Relaxed surfaces of HfTa2N4 (Cmcm)

Miller indices refer to the conventional cell with roughly a = 3.0 Å, b = 10.1 Å, c = 10.2 Å. A slab's termination, or an adsorbate's site, needn't be the most stable one. Unless it was free, the lattice is the bulk crystal's, which may come from another functional.

A (111) slab (8 Hf, 32 N and 16 Ta atoms), relaxed in r2SCAN with the first 21 atoms held:
56
Lattice="5.2572 0 0 0.8647 10.6232 0 0 0 25.8243" pbc="T T F"
Hf 4.743 0.79 11.03
Ta 2.723 9.478 11.221
N 3.528 3.348 11.375
Ta 5.197 7.841 11.529
Hf 2.313 5.906 11.72
N 2.797 0.52 11.984
Ta 1.859 2.338 12.206
N 0.879 9.658 12.334
N 0.92 4.308 12.47
N 3.528 8.267 12.765
N 5.271 1.603 13.059
N 0.92 6.876 13.196
Ta 4.332 3.572 13.324
N 3.394 5.39 13.546
Hf 3.878 0.004 13.81
Ta 1.859 8.692 14.001
N 2.663 2.563 14.155
Ta 4.332 7.056 14.308
Hf 1.448 5.121 14.5
N 2.797 10.358 14.764
Ta 0.994 1.553 14.986
N 1.501 3.184 7.596
N 2.754 8.479 7.785
N 5.412 6.932 7.931
Ta 0.694 4.92 8.008
N 4.016 4.639 8.395
Hf 0.342 1.718 8.458
Ta 3.616 10.059 8.618
Ta 1.027 8.486 8.658
Hf 3.524 6.674 8.89
N 3.558 1.346 8.982
Ta 2.873 3.217 9.327
N 1.768 10.505 9.563
N 1.744 5.099 9.715
N 4.495 9.021 9.996
N 0.978 2.337 10.351
N 1.803 7.675 10.439
Ta 5.164 4.307 10.506
N 4.317 6.183 10.815
N 5.26 8.849 15.067
N 5.276 3.564 15.199
N 2.57 7.458 15.501
N 4.422 0.827 15.832
N 5.223 6.114 15.889
Ta 3.5 2.834 16.202
N 2.493 4.559 16.371
Hf 3.577 9.989 16.658
N 2.157 1.475 17.047
Ta 0.79 8.016 16.989
Ta 3.29 6.518 17.091
Hf 0.621 4.683 17.286
Ta 0.302 1.113 17.519
N 1.623 9.703 17.542
N 4.26 8.161 17.699
N 4.763 2.91 17.851
N 1.595 6.474 18.076

A (110) slab (8 Hf, 32 N and 16 Ta atoms), relaxed in r2SCAN with the first 18 atoms held:
56
Lattice="5.2572 0 0 0 10.2229 0 0 0 26.3756" pbc="T T F"
Hf 2.313 7.667 11.38
N 3.528 0 11.744
N 3.528 5.111 11.744
Hf 4.743 2.556 12.107
N 0.92 6.333 12.537
N 0.92 9.001 12.537
Ta 1.859 0.746 12.818
Ta 1.859 4.366 12.818
N 2.797 2.556 13.099
N 3.394 7.667 13.277
Ta 4.332 5.857 13.558
Ta 4.332 9.477 13.558
N 0.014 1.221 13.839
N 0.014 3.89 13.839
Hf 1.448 7.667 14.268
N 2.663 0 14.632
N 2.663 5.111 14.632
Hf 3.878 2.556 14.996
N 5.139 7.667 7.33
Ta 0.794 5.961 8.037
Ta 0.794 9.373 8.037
N 1.532 1 8.2
N 1.532 4.111 8.2
Hf 3.499 7.667 8.571
N 4.257 5.445 8.753
N 4.257 9.89 8.753
Hf 0.488 2.556 9.202
N 1.791 6.367 9.718
N 1.791 8.967 9.718
Ta 2.847 0.645 9.772
Ta 2.847 4.466 9.772
N 3.684 2.556 9.951
N 4.317 7.667 10.514
Ta 5.207 5.818 10.741
Ta 5.207 9.516 10.741
N 0.899 1.225 10.951
N 0.899 3.886 10.951
N 0.035 6.337 15.425
N 0.035 8.998 15.425
Ta 0.984 0.706 15.635
Ta 0.984 4.405 15.635
N 1.874 2.556 15.862
N 2.507 7.667 16.425
Ta 3.344 5.757 16.604
Ta 3.344 9.578 16.604
N 4.4 1.256 16.658
N 4.4 3.856 16.658
Hf 0.446 7.667 17.174
N 1.934 0.333 17.623
N 1.934 4.778 17.623
Hf 2.692 2.556 17.805
N 4.659 6.111 18.175
N 4.659 9.223 18.175
Ta 0.139 0.849 18.339
Ta 0.139 4.262 18.339
N 1.052 2.556 19.046

A (135) slab (14 Hf, 56 N and 28 Ta atoms), relaxed in r2SCAN with the first 41 atoms held:
98
Lattice="6.7691 0 0 3.304 15.1765 0 0 0 26.9259" pbc="T T F"
N 4.072 6.356 11.427
Ta 4.076 14.61 11.464
Hf 3.811 4.133 11.647
N 5.993 4.182 11.603
N 2.74 0.127 11.84
Ta 6.816 8.855 11.81
Ta 1.968 6.575 11.87
Hf 4.973 11.297 12.033
N 2.79 11.249 12.078
Ta 4.708 0.821 12.217
N 4.712 9.075 12.254
N 6.812 1.242 12.476
N 6.769 6.886 12.596
N 6.726 12.53 12.715
N 2.057 4.698 12.938
Ta 8.831 12.952 12.975
N 3.979 2.524 13.114
Hf 1.796 2.475 13.158
Ta 4.801 7.197 13.321
Ta 6.722 4.917 13.381
N 4.029 13.645 13.351
Hf 2.958 9.639 13.545
N 7.545 9.59 13.589
Ta 5.997 14.339 13.728
N 2.697 7.416 13.765
N 8.101 14.761 13.988
N 4.754 5.228 14.107
N 4.712 10.872 14.226
N 6.812 3.04 14.449
Ta 6.816 11.294 14.486
N 1.964 0.866 14.625
Hf 6.55 0.817 14.669
Ta 2.787 5.539 14.833
Ta 4.708 3.259 14.893
N 8.784 11.987 14.863
N 5.53 7.932 15.1
Hf 7.713 7.981 15.056
Ta 3.982 12.681 15.239
N 7.451 5.758 15.276
N 6.087 13.102 15.499
N 2.74 3.57 15.618
N 5.806 1.262 7.576
Hf 0.975 0.752 7.673
N 3.804 13.895 7.803
N 2.691 2.243 8.22
Ta 4.88 2.72 8.557
N 6.677 3.755 8.868
Ta 3.812 12.272 8.93
Hf 8.9 14.673 9.031
N 6.78 14.538 9.065
Ta 1.962 3.99 9.287
N 4.014 4.464 9.443
N 3.798 10.164 9.441
N 8.717 12.375 9.382
N 0.716 0.657 9.725
Ta 2.848 0.933 9.909
N 5.886 7.794 9.982
Hf 5.952 5.637 10.068
N 1.397 5.707 10.188
N 4.807 1.71 10.271
Ta 4.15 8.419 10.441
Ta 8.76 10.546 10.467
N 4.789 12.851 10.51
Hf 7 12.942 10.538
Ta 6.75 2.525 10.702
N 6.74 10.722 10.862
N 2.057 2.916 10.977
N 2.058 8.577 11.145
N 8.747 14.208 11.241
N 2.672 9.215 15.726
N 4.839 1.386 15.986
Ta 4.756 9.634 15.996
Ta 7.495 3.859 16.132
N 3.212 14.417 16.085
Hf 7.77 14.353 16.198
Ta 2.662 1.58 16.391
N 6.751 10.351 16.395
N 3.399 6.394 16.539
Hf 5.581 6.539 16.729
Ta 8.72 11.082 16.709
N 0.709 1.902 17.032
N 4.052 11.451 17.017
N 5.736 4.26 17.141
N 7.511 7.613 17.258
Ta 2.783 8.079 17.404
N 6.066 14.95 17.469
Ta 5.593 2.203 17.66
Hf 5.796 12.69 17.75
Ta 3.993 15.072 17.732
N 8.003 12.779 17.786
N 4.86 8.364 17.875
Ta 6.676 9.404 18.137
N 8.822 9.802 18.483
N 5.731 0.579 18.895
Hf 3.821 11.003 19.023
N 4.035 13.239 18.969
N 5.837 10.882 19.126
Ta 8.968 13.786 19.167
